Relaxed structures from a DFT study of Cu(CF3C(O)CC(CF3)O)(cod) adsorbed on Al-terminated θ-CuAl2(001)

They can include metastable forms and reference structures, such as a clean host or a free molecule. Learned potentials proposed many of the starting structures, and made any amorphous part.

A slab (Al80C13Cu31F6H12O2), relaxed in rev-vdW-DF2 with the first 60 atoms held:
144
Lattice="13.5152 0 0 0 13.5152 0 0 0 27.5" pbc="T T F"
Al 2.275 0.068 6
Al 5.474 0.428 6
Al 13.447 2.275 6
Al 3.131 2.635 6
Al 7.681 2.771 6
Al 10.88 3.131 6
Al 5.338 4.978 6
Al 8.537 5.338 6
Al 13.087 5.474 6
Al 2.771 5.834 6
Al 10.744 7.681 6
Al 0.428 8.041 6
Al 4.978 8.177 6
Al 8.177 8.537 6
Al 2.635 10.384 6
Al 5.834 10.744 6
Al 10.384 10.88 6
Al 0.068 11.24 6
Al 8.041 13.087 6
Al 11.24 13.447 6
Cu 0 0 7.218
Cu 9.461 1.352 7.218
Cu 5.406 2.703 7.218
Cu 1.352 4.055 7.218
Cu 10.812 5.406 7.218
Cu 6.758 6.758 7.218
Cu 2.703 8.109 7.218
Cu 12.164 9.461 7.218
Cu 8.109 10.812 7.218
Cu 4.055 12.164 7.218
Al 3.987 0.924 8.435
Al 7.186 1.284 8.435
Al 11.736 1.419 8.435
Al 1.419 1.779 8.435
Al 9.393 3.627 8.435
Al 12.591 3.987 8.435
Al 3.627 4.122 8.435
Al 6.826 4.482 8.435
Al 1.284 6.33 8.435
Al 4.482 6.69 8.435
Al 9.033 6.826 8.435
Al 12.232 7.186 8.435
Al 6.69 9.033 8.435
Al 9.889 9.393 8.435
Al 0.924 9.529 8.435
Al 4.122 9.889 8.435
Al 12.096 11.736 8.435
Al 1.779 12.096 8.435
Al 6.33 12.232 8.435
Al 9.529 12.591 8.435
Cu 0 0 9.653
Cu 9.461 1.352 9.653
Cu 5.406 2.703 9.653
Cu 1.352 4.055 9.653
Cu 10.812 5.406 9.653
Cu 6.758 6.758 9.653
Cu 2.703 8.109 9.653
Cu 12.164 9.461 9.653
Cu 8.109 10.812 9.653
Cu 4.055 12.164 9.653
Al 2.285 0.081 10.833
Al 5.473 0.413 10.804
Al 13.457 2.291 10.828
Al 3.131 2.638 10.834
Al 7.71 2.843 10.844
Al 10.936 3.121 10.758
Al 5.296 4.997 10.794
Al 13.088 5.514 10.779
Al 0.412 8.038 10.8
Al 4.992 8.196 10.801
Al 5.837 10.719 10.794
Al 10.393 10.898 10.764
Al 0.1 11.227 10.795
Al 8.007 13.083 10.79
Al 11.244 13.44 10.83
Al 8.566 5.419 10.891
Al 2.744 5.854 10.87
Al 10.707 7.699 10.874
Al 8.193 8.535 10.873
Al 2.638 10.372 10.857
Cu 10.814 5.426 12.05
Cu 0.006 0.027 12.142
Cu 9.451 1.36 12.133
Cu 5.427 2.722 12.147
Cu 6.745 6.761 12.077
Cu 12.145 9.437 12.118
Cu 8.124 10.799 12.101
Cu 4.043 12.13 12.139
Cu 1.335 4.102 12.151
Cu 2.694 8.112 12.161
Al 7.115 1.101 12.997
Al 3.967 0.921 13.096
Al 11.773 1.558 13.078
Al 1.497 1.8 13.097
Al 9.509 3.63 13.07
Al 12.57 4.083 13.13
Al 3.65 4.228 13.075
Al 6.896 4.491 13.085
Al 0.963 6.447 13.065
Al 4.505 6.711 13.116
Al 0.892 9.519 13.129
Al 4.373 9.795 13.059
Al 12.116 11.759 13.081
Al 1.736 12.001 13.077
Al 9.575 12.609 13.057
Al 6.303 12.123 13.152
Al 6.909 8.971 13.318
Al 10.059 9.873 13.296
Al 11.909 7.26 13.357
Al 8.815 6.567 13.516
O 8.117 8.159 14.494
C 10.279 7.33 14.755
C 9.502 8.633 14.844
Cu 8.434 4.472 15.161
H 7.915 1.721 15.393
H 5.226 3.614 15.54
H 6.149 5.804 15.656
O 10.341 5.199 15.832
C 10.674 6.421 15.777
C 9.383 9.34 16.177
F 8.356 10.238 16.171
C 7.858 2.37 16.276
H 9.954 2.528 16.272
C 6.559 5.056 16.348
C 5.736 3.804 16.501
F 10.511 10.035 16.472
H 5.885 1.656 16.637
F 12.258 7.996 16.727
C 9.03 2.829 16.782
F 12.778 5.879 16.78
C 6.504 2.524 16.917
H 8.024 6.44 16.945
C 11.743 6.757 16.85
C 7.618 5.439 17.12
H 4.927 3.993 17.231
F 9.148 8.505 17.238
H 6.614 2.486 18.01
C 9.213 3.619 18.049
H 10.195 4.106 18.002
F 11.213 6.648 18.098
C 8.13 4.695 18.33
H 9.251 2.923 18.907
H 7.277 4.241 18.854
H 8.565 5.43 19.024

A slab (Al80C13Cu31F6H12O2), relaxed in rev-vdW-DF2 with the first 60 atoms held:
144
Lattice="13.5152 0 0 0 13.5152 0 0 0 27.5" pbc="T T F"
Al 2.275 0.068 6
Al 5.474 0.428 6
Al 13.447 2.275 6
Al 3.131 2.635 6
Al 7.681 2.771 6
Al 10.88 3.131 6
Al 5.338 4.978 6
Al 8.537 5.338 6
Al 13.087 5.474 6
Al 2.771 5.834 6
Al 10.744 7.681 6
Al 0.428 8.041 6
Al 4.978 8.177 6
Al 8.177 8.537 6
Al 2.635 10.384 6
Al 5.834 10.744 6
Al 10.384 10.88 6
Al 0.068 11.24 6
Al 8.041 13.087 6
Al 11.24 13.447 6
Cu 0 0 7.218
Cu 9.461 1.352 7.218
Cu 5.406 2.703 7.218
Cu 1.352 4.055 7.218
Cu 10.812 5.406 7.218
Cu 6.758 6.758 7.218
Cu 2.703 8.109 7.218
Cu 12.164 9.461 7.218
Cu 8.109 10.812 7.218
Cu 4.055 12.164 7.218
Al 3.987 0.924 8.435
Al 7.186 1.284 8.435
Al 11.736 1.419 8.435
Al 1.419 1.779 8.435
Al 9.393 3.627 8.435
Al 12.591 3.987 8.435
Al 3.627 4.122 8.435
Al 6.826 4.482 8.435
Al 1.284 6.33 8.435
Al 4.482 6.69 8.435
Al 9.033 6.826 8.435
Al 12.232 7.186 8.435
Al 6.69 9.033 8.435
Al 9.889 9.393 8.435
Al 0.924 9.529 8.435
Al 4.122 9.889 8.435
Al 12.096 11.736 8.435
Al 1.779 12.096 8.435
Al 6.33 12.232 8.435
Al 9.529 12.591 8.435
Cu 0 0 9.653
Cu 9.461 1.352 9.653
Cu 5.406 2.703 9.653
Cu 1.352 4.055 9.653
Cu 10.812 5.406 9.653
Cu 6.758 6.758 9.653
Cu 2.703 8.109 9.653
Cu 12.164 9.461 9.653
Cu 8.109 10.812 9.653
Cu 4.055 12.164 9.653
Al 2.283 0.079 10.829
Al 5.471 0.413 10.806
Al 13.455 2.287 10.827
Al 3.127 2.635 10.833
Al 7.693 2.81 10.842
Al 10.932 3.115 10.766
Al 5.307 5.005 10.796
Al 8.543 5.357 10.817
Al 13.085 5.51 10.778
Al 0.408 8.036 10.797
Al 5 8.191 10.793
Al 5.837 10.714 10.789
Al 10.39 10.901 10.76
Al 0.099 11.225 10.796
Al 8.007 13.087 10.791
Al 11.241 13.439 10.823
Al 2.75 5.857 10.874
Al 10.7 7.691 10.86
Al 8.195 8.543 10.922
Al 2.642 10.369 10.864
Cu 10.816 5.396 12.04
Cu 0.002 0.018 12.139
Cu 9.448 1.353 12.135
Cu 5.415 2.715 12.143
Cu 6.792 6.792 12.113
Cu 12.137 9.433 12.12
Cu 8.103 10.812 12.094
Cu 4.042 12.124 12.139
Cu 1.337 4.104 12.154
Cu 2.689 8.109 12.166
Al 7.116 1.113 13.015
Al 3.957 0.912 13.095
Al 11.767 1.539 13.08
Al 1.487 1.796 13.096
Al 9.467 3.614 13.062
Al 12.574 4.056 13.126
Al 3.655 4.239 13.065
Al 6.852 4.494 13.082
Al 0.923 6.456 13.062
Al 4.519 6.718 13.106
Al 0.892 9.533 13.122
Al 4.41 9.775 13.052
Al 12.097 11.756 13.073
Al 1.738 12.012 13.082
Al 6.299 12.14 13.143
Al 9.567 12.602 13.059
Al 8.933 6.465 13.336
Al 10.023 9.84 13.267
Al 11.847 7.266 13.36
Al 6.954 8.976 13.444
C 10.066 7.387 14.756
O 7.989 8.55 14.842
C 9.415 8.766 14.909
Cu 8.35 4.514 15.123
H 7.627 1.814 15.492
H 6.147 6.014 15.55
H 5.083 3.883 15.568
O 10.256 5.195 15.678
C 10.558 6.439 15.693
C 9.656 9.552 16.186
F 10.918 10.062 16.246
C 7.634 2.513 16.339
H 9.736 2.533 16.296
C 6.519 5.278 16.274
F 8.811 10.616 16.278
C 5.619 4.094 16.51
F 12.271 7.892 16.631
F 12.621 5.745 16.677
H 5.628 1.954 16.784
C 8.843 2.923 16.799
H 8.057 6.613 16.776
C 11.657 6.7 16.754
C 6.308 2.795 16.993
C 7.609 5.642 17.012
H 4.834 4.379 17.235
F 9.472 8.819 17.327
H 10.112 4.181 17.93
C 9.098 3.769 18.016
F 11.133 6.628 18.008
H 6.442 2.82 18.084
C 8.099 4.935 18.253
H 7.23 4.574 18.821
H 9.102 3.121 18.912
H 8.602 5.676 18.892

A slab (Al80C13Cu31F6H12O2), relaxed in rev-vdW-DF2 with the first 60 atoms held:
144
Lattice="13.5152 0 0 0 13.5152 0 0 0 27.5" pbc="T T F"
Al 2.275 0.068 6
Al 5.474 0.428 6
Al 13.447 2.275 6
Al 3.131 2.635 6
Al 7.681 2.771 6
Al 10.88 3.131 6
Al 5.338 4.978 6
Al 8.537 5.338 6
Al 13.087 5.474 6
Al 2.771 5.834 6
Al 10.744 7.681 6
Al 0.428 8.041 6
Al 4.978 8.177 6
Al 8.177 8.537 6
Al 2.635 10.384 6
Al 5.834 10.744 6
Al 10.384 10.88 6
Al 0.068 11.24 6
Al 8.041 13.087 6
Al 11.24 13.447 6
Cu 0 0 7.218
Cu 9.461 1.352 7.218
Cu 5.406 2.703 7.218
Cu 1.352 4.055 7.218
Cu 10.812 5.406 7.218
Cu 6.758 6.758 7.218
Cu 2.703 8.109 7.218
Cu 12.164 9.461 7.218
Cu 8.109 10.812 7.218
Cu 4.055 12.164 7.218
Al 3.987 0.924 8.435
Al 7.186 1.284 8.435
Al 11.736 1.419 8.435
Al 1.419 1.779 8.435
Al 9.393 3.627 8.435
Al 12.591 3.987 8.435
Al 3.627 4.122 8.435
Al 6.826 4.482 8.435
Al 1.284 6.33 8.435
Al 4.482 6.69 8.435
Al 9.033 6.826 8.435
Al 12.232 7.186 8.435
Al 6.69 9.033 8.435
Al 9.889 9.393 8.435
Al 0.924 9.529 8.435
Al 4.122 9.889 8.435
Al 12.096 11.736 8.435
Al 1.779 12.096 8.435
Al 6.33 12.232 8.435
Al 9.529 12.591 8.435
Cu 0 0 9.653
Cu 9.461 1.352 9.653
Cu 5.406 2.703 9.653
Cu 1.352 4.055 9.653
Cu 10.812 5.406 9.653
Cu 6.758 6.758 9.653
Cu 2.703 8.109 9.653
Cu 12.164 9.461 9.653
Cu 8.109 10.812 9.653
Cu 4.055 12.164 9.653
Al 8.52 5.292 10.749
Al 2.29 0.08 10.809
Al 5.506 0.411 10.793
Al 13.422 2.276 10.811
Al 3.131 2.623 10.825
Al 7.676 2.76 10.834
Al 10.885 3.112 10.816
Al 5.314 4.993 10.805
Al 13.078 5.502 10.84
Al 2.783 5.838 10.811
Al 0.407 8.033 10.826
Al 5.008 8.203 10.791
Al 2.63 10.388 10.841
Al 5.845 10.717 10.78
Al 10.363 10.887 10.824
Al 0.067 11.239 10.817
Al 11.221 13.41 10.773
Al 10.699 7.694 10.855
Al 8.187 8.554 10.94
Al 8.047 13.077 10.851
Cu 0.011 0.01 12.111
Cu 5.398 2.716 12.133
Cu 1.35 4.051 12.13
Cu 10.823 5.412 12.13
Cu 6.761 6.775 12.104
Cu 2.729 8.14 12.123
Cu 12.131 9.473 12.14
Cu 8.112 10.828 12.089
Cu 4.052 12.135 12.118
Cu 9.43 1.325 12.157
Al 12.557 3.846 13.041
Al 4.379 9.818 13.041
Al 12 11.835 13.019
Al 3.981 0.901 13.09
Al 7.106 1.188 13.088
Al 11.706 1.364 13.117
Al 1.493 1.757 13.073
Al 9.347 3.646 13.082
Al 3.651 4.233 13.069
Al 6.855 4.489 13.076
Al 1.265 6.359 13.061
Al 4.503 6.718 13.11
Al 8.979 6.662 13.111
Al 0.944 9.595 13.066
Al 1.766 12.071 13.094
Al 6.3 12.195 13.095
Al 12.274 7.211 13.165
Al 6.876 8.976 13.399
Al 10.047 9.86 13.405
Al 9.424 12.666 13.367
O 9.197 7.639 14.614
C 8.189 8.639 15.04
C 8.873 9.96 15.048
O 9.143 12.331 15.107
H 12.587 5.246 15.413
Cu 11.097 7.475 15.38
C 8.62 11.188 15.595
H 0.791 8.196 15.705
H 12.454 9.673 15.737
F 7.126 6.734 15.989
C 7.472 8.037 16.23
C 12.375 5.886 16.277
F 6.342 11.504 16.266
H 10.416 5.093 16.361
C 12.422 8.835 16.447
F 6.32 8.694 16.51
H 0.965 6.054 16.58
C 0.198 8.077 16.627
C 7.646 11.505 16.722
C 11.124 5.785 16.832
C 0.048 6.558 16.927
H 10.49 9.426 17.08
C 11.31 8.72 17.243
F 7.858 12.727 17.252
F 8.205 8.007 17.386
H 0.795 8.544 17.433
F 7.702 10.618 17.744
H 0 6.394 18.014
C 10.696 6.378 18.149
H 9.601 6.377 18.186
C 11.218 7.813 18.445
H 12.203 7.759 18.93
H 11.03 5.71 18.966
H 10.535 8.271 19.176

A slab (Al80C13Cu31F6H12O2), relaxed in rev-vdW-DF2 with the first 60 atoms held:
144
Lattice="13.5152 0 0 0 13.5152 0 0 0 27.5" pbc="T T F"
Al 2.275 0.068 6
Al 5.474 0.428 6
Al 13.447 2.275 6
Al 3.131 2.635 6
Al 7.681 2.771 6
Al 10.88 3.131 6
Al 5.338 4.978 6
Al 8.537 5.338 6
Al 13.087 5.474 6
Al 2.771 5.834 6
Al 10.744 7.681 6
Al 0.428 8.041 6
Al 4.978 8.177 6
Al 8.177 8.537 6
Al 2.635 10.384 6
Al 5.834 10.744 6
Al 10.384 10.88 6
Al 0.068 11.24 6
Al 8.041 13.087 6
Al 11.24 13.447 6
Cu 0 0 7.218
Cu 9.461 1.352 7.218
Cu 5.406 2.703 7.218
Cu 1.352 4.055 7.218
Cu 10.812 5.406 7.218
Cu 6.758 6.758 7.218
Cu 2.703 8.109 7.218
Cu 12.164 9.461 7.218
Cu 8.109 10.812 7.218
Cu 4.055 12.164 7.218
Al 3.987 0.924 8.435
Al 7.186 1.284 8.435
Al 11.736 1.419 8.435
Al 1.419 1.779 8.435
Al 9.393 3.627 8.435
Al 12.591 3.987 8.435
Al 3.627 4.122 8.435
Al 6.826 4.482 8.435
Al 1.284 6.33 8.435
Al 4.482 6.69 8.435
Al 9.033 6.826 8.435
Al 12.232 7.186 8.435
Al 6.69 9.033 8.435
Al 9.889 9.393 8.435
Al 0.924 9.529 8.435
Al 4.122 9.889 8.435
Al 12.096 11.736 8.435
Al 1.779 12.096 8.435
Al 6.33 12.232 8.435
Al 9.529 12.591 8.435
Cu 0 0 9.653
Cu 9.461 1.352 9.653
Cu 5.406 2.703 9.653
Cu 1.352 4.055 9.653
Cu 10.812 5.406 9.653
Cu 6.758 6.758 9.653
Cu 2.703 8.109 9.653
Cu 12.164 9.461 9.653
Cu 8.109 10.812 9.653
Cu 4.055 12.164 9.653
Al 2.265 0.071 10.822
Al 5.501 0.44 10.81
Al 13.428 2.258 10.828
Al 3.099 2.608 10.815
Al 7.668 2.785 10.81
Al 10.898 3.113 10.814
Al 5.297 5.017 10.779
Al 8.526 5.366 10.807
Al 13.097 5.482 10.817
Al 2.767 5.844 10.818
Al 10.723 7.666 10.768
Al 0.448 8.014 10.809
Al 5.002 8.228 10.765
Al 10.391 10.857 10.796
Al 0.133 11.221 10.776
Al 11.201 13.4 10.807
Al 8.195 8.566 10.868
Al 2.675 10.369 10.858
Al 5.872 10.771 10.857
Al 8.041 13.123 10.943
Cu 5.327 2.772 12.073
Cu 1.333 4.04 12.125
Cu 10.816 5.39 12.105
Cu 6.755 6.85 12.147
Cu 2.745 8.13 12.146
Cu 12.238 9.434 12.069
Cu 8.174 10.92 12.087
Cu 4.009 12.151 12.121
Cu 9.451 1.358 12.155
Cu 13.426 13.469 12.165
Al 9.282 3.684 13.028
Al 4.423 9.781 13.035
Al 11.932 11.667 12.996
Al 3.967 0.933 13.107
Al 11.719 1.488 13.101
Al 1.453 1.725 13.089
Al 12.579 3.958 13.114
Al 3.6 4.2 13.084
Al 6.805 4.527 13.052
Al 1.257 6.348 13.098
Al 4.486 6.669 13.088
Al 9.019 6.766 13.135
Al 12.276 7.147 13.084
Al 10.102 9.118 13.12
Al 0.964 9.575 13.096
Al 1.73 12.064 13.113
Al 7.06 1.476 13.152
Al 6.135 12.291 13.247
Al 7.002 9.081 13.393
Al 9.186 12.915 13.57
C 8.187 10.606 14.157
O 10.493 11.765 14.172
C 9.649 10.475 14.525
C 7.321 11.663 14.841
O 8.174 12.81 15.112
H 9.66 2.988 15.547
Cu 7.395 1.086 15.559
H 6.622 4.239 15.722
C 10.069 10.189 15.947
H 5.219 2.333 15.988
F 11.382 9.785 15.996
F 6.24 9.956 16.139
C 6.589 11.27 16.122
F 5.406 11.968 16.255
H 10.058 0.847 16.408
C 9.099 2.71 16.448
F 9.328 9.173 16.466
C 6.127 2.374 16.604
C 6.755 3.742 16.7
H 8.65 4.77 16.751
F 9.984 11.231 16.816
C 9.328 1.468 16.94
C 8.258 3.792 17.074
F 7.274 11.505 17.271
H 5.672 0.457 17.383
C 6.364 1.301 17.445
H 6.184 4.356 17.423
H 8.802 13.278 18.074
C 8.779 0.855 18.2
H 8.375 3.763 18.166
C 7.345 1.284 18.595
H 9.465 1.078 19.04
H 7.36 2.268 19.084
H 6.982 0.57 19.349

A slab (Al80C13Cu31F6H12O2), relaxed in rev-vdW-DF2 with the first 60 atoms held:
144
Lattice="13.5152 0 0 0 13.5152 0 0 0 27.5" pbc="T T F"
Al 2.275 0.068 6
Al 5.474 0.428 6
Al 13.447 2.275 6
Al 3.131 2.635 6
Al 7.681 2.771 6
Al 10.88 3.131 6
Al 5.338 4.978 6
Al 8.537 5.338 6
Al 13.087 5.474 6
Al 2.771 5.834 6
Al 10.744 7.681 6
Al 0.428 8.041 6
Al 4.978 8.177 6
Al 8.177 8.537 6
Al 2.635 10.384 6
Al 5.834 10.744 6
Al 10.384 10.88 6
Al 0.068 11.24 6
Al 8.041 13.087 6
Al 11.24 13.447 6
Cu 0 0 7.218
Cu 9.461 1.352 7.218
Cu 5.406 2.703 7.218
Cu 1.352 4.055 7.218
Cu 10.812 5.406 7.218
Cu 6.758 6.758 7.218
Cu 2.703 8.109 7.218
Cu 12.164 9.461 7.218
Cu 8.109 10.812 7.218
Cu 4.055 12.164 7.218
Al 3.987 0.924 8.435
Al 7.186 1.284 8.435
Al 11.736 1.419 8.435
Al 1.419 1.779 8.435
Al 9.393 3.627 8.435
Al 12.591 3.987 8.435
Al 3.627 4.122 8.435
Al 6.826 4.482 8.435
Al 1.284 6.33 8.435
Al 4.482 6.69 8.435
Al 9.033 6.826 8.435
Al 12.232 7.186 8.435
Al 6.69 9.033 8.435
Al 9.889 9.393 8.435
Al 0.924 9.529 8.435
Al 4.122 9.889 8.435
Al 12.096 11.736 8.435
Al 1.779 12.096 8.435
Al 6.33 12.232 8.435
Al 9.529 12.591 8.435
Cu 0 0 9.653
Cu 9.461 1.352 9.653
Cu 5.406 2.703 9.653
Cu 1.352 4.055 9.653
Cu 10.812 5.406 9.653
Cu 6.758 6.758 9.653
Cu 2.703 8.109 9.653
Cu 12.164 9.461 9.653
Cu 8.109 10.812 9.653
Cu 4.055 12.164 9.653
Al 10.722 7.692 10.741
Al 5.476 0.411 10.82
Al 13.427 2.323 10.815
Al 3.105 2.605 10.777
Al 7.682 2.775 10.819
Al 10.885 3.14 10.811
Al 5.276 4.981 10.803
Al 8.502 5.3 10.807
Al 0.414 7.977 10.827
Al 4.994 8.225 10.79
Al 8.195 8.559 10.799
Al 2.616 10.367 10.8
Al 5.822 10.754 10.821
Al 10.411 10.932 10.778
Al 0.091 11.218 10.789
Al 8.035 13.098 10.828
Al 2.263 0.054 10.873
Al 2.68 5.837 10.915
Al 11.265 13.476 10.866
Al 13.053 5.463 10.972
Cu 9.49 1.346 12.131
Cu 5.425 2.671 12.084
Cu 10.743 5.418 12.09
Cu 6.772 6.79 12.084
Cu 2.755 8.069 12.104
Cu 12.194 9.434 12.091
Cu 8.101 10.834 12.129
Cu 1.302 4.148 12.21
Cu 4.008 12.159 12.151
Cu 0.016 13.511 12.169
Al 4.542 6.625 13.045
Al 8.991 6.936 13.038
Al 3.922 0.954 13.079
Al 7.2 1.241 13.089
Al 11.833 1.68 13.052
Al 1.446 1.82 13.084
Al 9.318 3.62 13.104
Al 3.646 3.992 13.142
Al 6.591 9.088 13.067
Al 9.891 9.462 13.075
Al 4.073 9.895 13.14
Al 1.661 11.745 13.066
Al 12.109 11.699 13.107
Al 6.312 12.289 13.097
Al 9.632 12.564 13.075
Al 6.797 4.494 13.154
Al 11.684 7.341 13.26
Al 0.844 9.151 13.303
Al 12.368 4.228 13.536
Al 1.889 6.224 13.779
O 0.724 7.57 14.345
C 12.94 6.921 14.794
Cu 5.051 5.124 14.933
C 13.03 5.434 15.007
H 6.573 7.283 15.338
O 1.871 5.434 15.482
H 6.292 2.823 15.582
C 0.65 4.919 15.591
H 8.239 5.662 15.727
F 1.585 2.723 16.016
F 12.575 8.974 15.956
C 6.364 6.563 16.14
C 12.592 7.611 16.105
H 4.019 2.995 16.179
F 12.949 2.967 16.308
C 6.034 3.613 16.296
C 0.612 3.618 16.387
H 4.43 7.382 16.395
F 11.355 7.248 16.536
C 4.706 3.714 16.639
C 7.532 5.717 16.572
C 5.153 6.646 16.764
H 8.088 3.652 16.861
C 7.189 4.269 17.019
F 13.459 7.357 17.12
H 8.08 6.227 17.386
H 3.06 4.741 17.478
F 0.835 3.891 17.702
C 4.105 4.545 17.74
C 4.794 5.898 18.019
H 6.988 4.249 18.1
H 5.695 5.76 18.634
H 4.101 6.512 18.614
H 4.082 3.943 18.67

A slab (Al80C13Cu31F6H12O2), relaxed in rev-vdW-DF2 with the first 60 atoms held:
144
Lattice="13.5152 0 0 0 13.5152 0 0 0 27.5" pbc="T T F"
Al 2.275 0.068 6
Al 5.474 0.428 6
Al 13.447 2.275 6
Al 3.131 2.635 6
Al 7.681 2.771 6
Al 10.88 3.131 6
Al 5.338 4.978 6
Al 8.537 5.338 6
Al 13.087 5.474 6
Al 2.771 5.834 6
Al 10.744 7.681 6
Al 0.428 8.041 6
Al 4.978 8.177 6
Al 8.177 8.537 6
Al 2.635 10.384 6
Al 5.834 10.744 6
Al 10.384 10.88 6
Al 0.068 11.24 6
Al 8.041 13.087 6
Al 11.24 13.447 6
Cu 0 0 7.218
Cu 9.461 1.352 7.218
Cu 5.406 2.703 7.218
Cu 1.352 4.055 7.218
Cu 10.812 5.406 7.218
Cu 6.758 6.758 7.218
Cu 2.703 8.109 7.218
Cu 12.164 9.461 7.218
Cu 8.109 10.812 7.218
Cu 4.055 12.164 7.218
Al 3.987 0.924 8.435
Al 7.186 1.284 8.435
Al 11.736 1.419 8.435
Al 1.419 1.779 8.435
Al 9.393 3.627 8.435
Al 12.591 3.987 8.435
Al 3.627 4.122 8.435
Al 6.826 4.482 8.435
Al 1.284 6.33 8.435
Al 4.482 6.69 8.435
Al 9.033 6.826 8.435
Al 12.232 7.186 8.435
Al 6.69 9.033 8.435
Al 9.889 9.393 8.435
Al 0.924 9.529 8.435
Al 4.122 9.889 8.435
Al 12.096 11.736 8.435
Al 1.779 12.096 8.435
Al 6.33 12.232 8.435
Al 9.529 12.591 8.435
Cu 0 0 9.653
Cu 9.461 1.352 9.653
Cu 5.406 2.703 9.653
Cu 1.352 4.055 9.653
Cu 10.812 5.406 9.653
Cu 6.758 6.758 9.653
Cu 2.703 8.109 9.653
Cu 12.164 9.461 9.653
Cu 8.109 10.812 9.653
Cu 4.055 12.164 9.653
Al 7.709 2.823 10.736
Al 2.307 0.074 10.845
Al 5.479 0.449 10.848
Al 13.474 2.255 10.839
Al 3.116 2.617 10.785
Al 10.916 3.099 10.795
Al 5.283 5.012 10.812
Al 8.552 5.344 10.82
Al 2.723 5.841 10.839
Al 10.728 7.668 10.804
Al 0.405 7.97 10.821
Al 4.983 8.216 10.774
Al 8.175 8.535 10.841
Al 5.84 10.765 10.839
Al 10.408 10.903 10.768
Al 0.084 11.238 10.82
Al 11.259 13.422 10.795
Al 13.095 5.484 10.91
Al 2.675 10.421 10.938
Al 8.01 13.083 10.862
Cu 12.139 9.456 12.043
Cu 9.456 1.269 12.137
Cu 5.426 2.75 12.084
Cu 1.329 4.048 12.14
Cu 10.832 5.391 12.121
Cu 6.762 6.751 12.138
Cu 2.683 8.104 12.136
Cu 8.172 10.811 12.142
Cu 4.101 12.229 12.136
Cu 0.031 13.498 12.129
Al 0.885 9.586 12.943
Al 6.53 9.04 13.043
Al 9.888 12.446 13.043
Al 11.729 1.337 13.141
Al 7.217 1.426 13.057
Al 1.532 1.752 13.088
Al 9.411 3.578 13.09
Al 12.535 3.803 13.053
Al 3.648 4.138 13.087
Al 6.931 4.455 13.071
Al 4.493 6.688 13.091
Al 9.066 6.856 13.097
Al 9.913 9.334 13.056
Al 4.039 1.082 13.25
Al 12.14 7.283 13.179
Al 1.811 12.259 13.301
Al 1.695 6.152 13.415
Al 4.035 9.855 13.36
Al 12.45 11.586 13.4
Al 6.497 11.927 13.386
O 6.63 0.132 14.21
C 4.727 12.249 14.204
C 5.181 0.116 14.633
H 12.448 5.716 14.944
C 3.788 11.29 14.865
C 12.829 6.76 15.027
O 2.421 11.805 14.956
Cu 0.639 10.638 15.123
C 0.839 6.569 15.219
H 1.788 8.529 15.153
H 11.32 9.225 15.306
H 0.991 5.658 15.834
H 2.713 7.277 15.949
C 1.687 7.67 15.851
C 5.15 0.629 16.047
F 5.667 1.903 16.093
H 10.97 6.944 16.063
C 11.987 7.362 16.179
C 4.209 10.805 16.247
C 11.765 8.88 16.262
F 5.56 10.706 16.361
F 3.879 0.703 16.507
F 3.73 9.54 16.495
C 12.851 9.851 16.647
H 12.462 10.868 16.811
F 5.877 13.426 16.943
H 10.958 9.046 17.003
C 0.593 9.603 17.142
H 12.34 6.978 17.152
C 1.268 8.258 17.229
F 3.765 11.562 17.282
H 1.116 10.439 17.621
H 0.625 7.542 17.761
H 2.169 8.376 17.841
